Relaxed surfaces of Fe2GeSi (P4/mmm)

Miller indices refer to the conventional cell with roughly a = 2.8 Å, c = 5.7 Å. A slab's termination, or an adsorbate's site, needn't be the most stable one. Unless it was free, the lattice is the bulk crystal's, which may come from another functional.

A (001) slab (8 Fe, 4 Ge and 4 Si atoms), relaxed in r2SCAN:
16
Lattice="3.9439 0 0 0 3.9439 0 0 0 25.3598" pbc="T T F"
Ge 1.972 0 7.31
Fe 0 0 8.59
Fe 1.972 1.972 8.59
Si 0 1.972 9.758
Si 1.972 0 9.915
Fe 0 0 11.253
Fe 1.972 1.972 11.253
Ge 1.972 0 12.705
Ge 0 1.972 12.655
Fe 0 0 14.107
Fe 1.972 1.972 14.107
Si 0 1.972 15.445
Si 1.972 0 15.602
Fe 0 0 16.77
Fe 1.972 1.972 16.77
Ge 0 1.972 18.05

A (001) slab with H added as an adsorbate (16 Fe, 8 Ge, 1 H and 8 Si atoms), relaxed in r2SCAN with the first 22 atoms held:
33
Lattice="3.9439 3.9439 0 -3.9439 3.9439 0 0 0 25.3598" pbc="T T F"
Ge -1.972 3.944 6.06
Ge 1.972 3.944 6.06
Fe 0 0 7.34
Fe -1.972 1.972 7.34
Fe 1.972 1.972 7.34
Fe 0 3.944 7.34
Si 0 1.972 8.508
Si 0 5.916 8.508
Si -1.972 3.944 8.665
Si 1.972 3.944 8.665
Fe 0 0 10.003
Fe -1.972 1.972 10.003
Fe 1.972 1.972 10.003
Fe 0 3.944 10.003
Ge 0 1.972 11.405
Ge 0 5.916 11.405
Ge -1.972 3.944 11.455
Ge 1.972 3.944 11.455
Fe 0 0 12.857
Fe -1.972 1.972 12.857
Fe 1.972 1.972 12.857
Fe 0 3.944 12.857
Si -0.006 1.978 14.205
Si -0.01 5.926 14.204
Si -1.954 3.926 14.316
Si 1.976 3.94 14.346
Fe 0.015 3.952 15.511
Fe 1.964 5.901 15.511
Fe -3.92 3.952 15.555
Fe -1.98 5.892 15.555
H -2.714 4.686 16.461
Ge 0.009 5.907 16.824
Ge -0.113 2.085 16.877

A (001) slab with H added as an adsorbate (16 Fe, 8 Ge, 1 H and 8 Si atoms), relaxed in r2SCAN with the first 22 atoms held:
33
Lattice="3.9439 3.9439 0 -3.9439 3.9439 0 0 0 25.3598" pbc="T T F"
Ge -1.972 3.944 6.06
Ge 1.972 3.944 6.06
Fe 0 0 7.34
Fe -1.972 1.972 7.34
Fe 1.972 1.972 7.34
Fe 0 3.944 7.34
Si 0 1.972 8.508
Si 0 5.916 8.508
Si -1.972 3.944 8.665
Si 1.972 3.944 8.665
Fe 0 0 10.003
Fe -1.972 1.972 10.003
Fe 1.972 1.972 10.003
Fe 0 3.944 10.003
Ge 0 1.972 11.405
Ge 0 5.916 11.405
Ge -1.972 3.944 11.455
Ge 1.972 3.944 11.455
Fe 0 0 12.857
Fe -1.972 1.972 12.857
Fe 1.972 1.972 12.857
Fe 0 3.944 12.857
Si 0.02 1.972 14.208
Si -0.02 5.916 14.208
Si 1.972 3.929 14.356
Si -1.972 3.96 14.355
Fe 0 0 15.524
Fe -1.972 1.973 15.481
Fe 0 3.944 15.524
Fe 1.972 1.972 15.561
Ge -0.026 1.972 16.826
Ge 0.026 5.916 16.826
H 1.972 1.972 17.117

A (001) slab with N added as an adsorbate (16 Fe, 8 Ge, 1 N and 8 Si atoms), relaxed in r2SCAN with the first 22 atoms held:
33
Lattice="3.9439 3.9439 0 -3.9439 3.9439 0 0 0 25.3598" pbc="T T F"
Ge -1.972 3.944 6.06
Ge 1.972 3.944 6.06
Fe 0 0 7.34
Fe -1.972 1.972 7.34
Fe 1.972 1.972 7.34
Fe 0 3.944 7.34
Si 0 1.972 8.508
Si 0 5.916 8.508
Si -1.972 3.944 8.665
Si 1.972 3.944 8.665
Fe 0 0 10.003
Fe -1.972 1.972 10.003
Fe 1.972 1.972 10.003
Fe 0 3.944 10.003
Ge 0 1.972 11.405
Ge 0 5.916 11.405
Ge -1.972 3.944 11.455
Ge 1.972 3.944 11.455
Fe 0 0 12.857
Fe -1.972 1.972 12.857
Fe 1.972 1.972 12.857
Fe 0 3.944 12.857
Si -0.016 1.988 14.194
Si -0.007 5.922 14.192
Si -1.922 3.894 14.283
Si 2 3.916 14.322
Fe 0.045 3.942 15.482
Fe 1.974 5.871 15.482
Fe -3.848 4.013 15.626
Fe -2.042 5.82 15.626
Ge 0.059 5.857 16.816
N 0.963 1.009 16.87
Ge -0.369 2.341 17.137

A (001) slab with N added as an adsorbate (16 Fe, 8 Ge, 1 N and 8 Si atoms), relaxed in r2SCAN with the first 22 atoms held:
33
Lattice="3.9439 3.9439 0 -3.9439 3.9439 0 0 0 25.3598" pbc="T T F"
Ge -1.972 3.944 6.06
Ge 1.972 3.944 6.06
Fe 0 0 7.34
Fe -1.972 1.972 7.34
Fe 1.972 1.972 7.34
Fe 0 3.944 7.34
Si 0 1.972 8.508
Si 0 5.916 8.508
Si -1.972 3.944 8.665
Si 1.972 3.944 8.665
Fe 0 0 10.003
Fe -1.972 1.972 10.003
Fe 1.972 1.972 10.003
Fe 0 3.944 10.003
Ge 0 1.972 11.405
Ge 0 5.916 11.405
Ge -1.972 3.944 11.455
Ge 1.972 3.944 11.455
Fe 0 0 12.857
Fe -1.972 1.972 12.857
Fe 1.972 1.972 12.857
Fe 0 3.944 12.857
Si -1.972 3.944 13.95
Si 0 1.972 14.238
Si 0 5.916 14.238
Si 1.972 3.944 14.402
N -1.972 3.944 15.639
Fe -1.972 2 15.668
Fe -3.916 3.944 15.668
Fe -0.028 3.944 15.668
Fe -1.972 5.888 15.668
Ge 0 1.972 17.044
Ge 0 5.916 17.044

A (001) slab (16 Fe, 8 Ge and 8 Si atoms), relaxed in r2SCAN with the first 22 atoms held:
32
Lattice="3.9439 3.9439 0 -3.9439 3.9439 0 0 0 25.3598" pbc="T T F"
Ge -1.972 3.944 6.06
Ge 1.972 3.944 6.06
Fe 0 0 7.34
Fe -1.972 1.972 7.34
Fe 1.972 1.972 7.34
Fe 0 3.944 7.34
Si 0 1.972 8.508
Si 0 5.916 8.508
Si -1.972 3.944 8.665
Si 1.972 3.944 8.665
Fe 0 0 10.003
Fe -1.972 1.972 10.003
Fe 1.972 1.972 10.003
Fe 0 3.944 10.003
Ge 0 1.972 11.405
Ge 0 5.916 11.405
Ge -1.972 3.944 11.455
Ge 1.972 3.944 11.455
Fe 0 0 12.857
Fe -1.972 1.972 12.857
Fe 1.972 1.972 12.857
Fe 0 3.944 12.857
Si 0 1.972 14.197
Si 0 5.916 14.197
Si -1.972 3.944 14.349
Si 1.972 3.944 14.351
Fe 0 0 15.518
Fe -1.972 1.972 15.518
Fe 1.972 1.972 15.518
Fe 0 3.944 15.518
Ge 0 1.972 16.8
Ge 0 5.916 16.8

A (001) slab (16 Fe, 8 Ge and 8 Si atoms), relaxed in HSE06+D4 with the first 22 atoms held:
32
Lattice="3.9439 3.9439 0 -3.9439 3.9439 0 0 0 25.3598" pbc="T T F"
Ge -1.972 3.944 6.06
Ge 1.972 3.944 6.06
Fe 0 0 7.34
Fe -1.972 1.972 7.34
Fe 1.972 1.972 7.34
Fe 0 3.944 7.34
Si 0 1.972 8.508
Si 0 5.916 8.508
Si -1.972 3.944 8.665
Si 1.972 3.944 8.665
Fe 0 0 10.003
Fe -1.972 1.972 10.003
Fe 1.972 1.972 10.003
Fe 0 3.944 10.003
Ge 0 1.972 11.405
Ge 0 5.916 11.405
Ge -1.972 3.944 11.455
Ge 1.972 3.944 11.455
Fe 0 0 12.857
Fe -1.972 1.972 12.857
Fe 1.972 1.972 12.857
Fe 0 3.944 12.857
Si 0 1.972 14.144
Si 0 5.916 14.144
Si -1.972 3.944 14.333
Si 1.972 3.944 14.333
Fe 0 0 15.463
Fe -1.972 1.972 15.463
Fe 1.972 1.972 15.463
Fe 0 3.944 15.463
Ge 0 1.972 16.71
Ge 0 5.916 16.71

A (001) slab with H added as an adsorbate (16 Fe, 8 Ge, 1 H and 8 Si atoms), relaxed in HSE06+D4 with the first 22 atoms held:
33
Lattice="3.9439 3.9439 0 -3.9439 3.9439 0 0 0 25.3598" pbc="T T F"
Ge -1.972 3.944 6.06
Ge 1.972 3.944 6.06
Fe 0 0 7.34
Fe -1.972 1.972 7.34
Fe 1.972 1.972 7.34
Fe 0 3.944 7.34
Si 0 1.972 8.508
Si 0 5.916 8.508
Si -1.972 3.944 8.665
Si 1.972 3.944 8.665
Fe 0 0 10.003
Fe -1.972 1.972 10.003
Fe 1.972 1.972 10.003
Fe 0 3.944 10.003
Ge 0 1.972 11.405
Ge 0 5.916 11.405
Ge -1.972 3.944 11.455
Ge 1.972 3.944 11.455
Fe 0 0 12.857
Fe -1.972 1.972 12.857
Fe 1.972 1.972 12.857
Fe 0 3.944 12.857
Si -0.027 1.999 14.15
Si -0.024 5.94 14.152
Si -1.983 3.955 14.278
Si 1.935 3.981 14.314
Fe -0.021 0.036 15.495
Fe 1.936 1.993 15.495
Fe -0.028 3.987 15.453
Fe 1.929 5.944 15.453
H -2.662 4.633 16.25
Ge -0.02 5.936 16.735
Ge -0.128 2.1 16.766

A (001) slab with H added as an adsorbate (16 Fe, 8 Ge, 1 H and 8 Si atoms), relaxed in HSE06+D4 with the first 22 atoms held:
33
Lattice="3.9439 3.9439 0 -3.9439 3.9439 0 0 0 25.3598" pbc="T T F"
Ge -1.972 3.944 6.06
Ge 1.972 3.944 6.06
Fe 0 0 7.34
Fe -1.972 1.972 7.34
Fe 1.972 1.972 7.34
Fe 0 3.944 7.34
Si 0 1.972 8.508
Si 0 5.916 8.508
Si -1.972 3.944 8.665
Si 1.972 3.944 8.665
Fe 0 0 10.003
Fe -1.972 1.972 10.003
Fe 1.972 1.972 10.003
Fe 0 3.944 10.003
Ge 0 1.972 11.405
Ge 0 5.916 11.405
Ge -1.972 3.944 11.455
Ge 1.972 3.944 11.455
Fe 0 0 12.857
Fe -1.972 1.972 12.857
Fe 1.972 1.972 12.857
Fe 0 3.944 12.857
Si 0.014 1.972 14.166
Si -0.014 5.916 14.166
Si 1.972 3.938 14.339
Si -1.972 3.951 14.338
Fe -1.972 1.973 15.436
Fe 0 0 15.467
Fe 1.972 1.972 15.488
Fe 0 3.944 15.467
Ge -0.009 1.972 16.744
Ge 0.009 5.916 16.744
H 1.972 1.972 17.043

A (001) slab with N added as an adsorbate (16 Fe, 8 Ge, 1 N and 8 Si atoms), relaxed in HSE06+D4 with the first 22 atoms held:
33
Lattice="3.9439 3.9439 0 -3.9439 3.9439 0 0 0 25.3598" pbc="T T F"
Ge -1.972 3.944 6.06
Ge 1.972 3.944 6.06
Fe 0 0 7.34
Fe -1.972 1.972 7.34
Fe 1.972 1.972 7.34
Fe 0 3.944 7.34
Si 0 1.972 8.508
Si 0 5.916 8.508
Si -1.972 3.944 8.665
Si 1.972 3.944 8.665
Fe 0 0 10.003
Fe -1.972 1.972 10.003
Fe 1.972 1.972 10.003
Fe 0 3.944 10.003
Ge 0 1.972 11.405
Ge 0 5.916 11.405
Ge -1.972 3.944 11.455
Ge 1.972 3.944 11.455
Fe 0 0 12.857
Fe -1.972 1.972 12.857
Fe 1.972 1.972 12.857
Fe 0 3.944 12.857
Si -1.972 3.944 13.924
Si 0 1.972 14.191
Si 0 5.916 14.191
Si 1.972 3.944 14.372
Fe -1.972 2.014 15.582
Fe -3.901 3.944 15.582
N -1.972 3.944 15.622
Fe -0.042 3.944 15.582
Fe -1.972 5.873 15.582
Ge 0 1.972 16.941
Ge 0 5.916 16.941
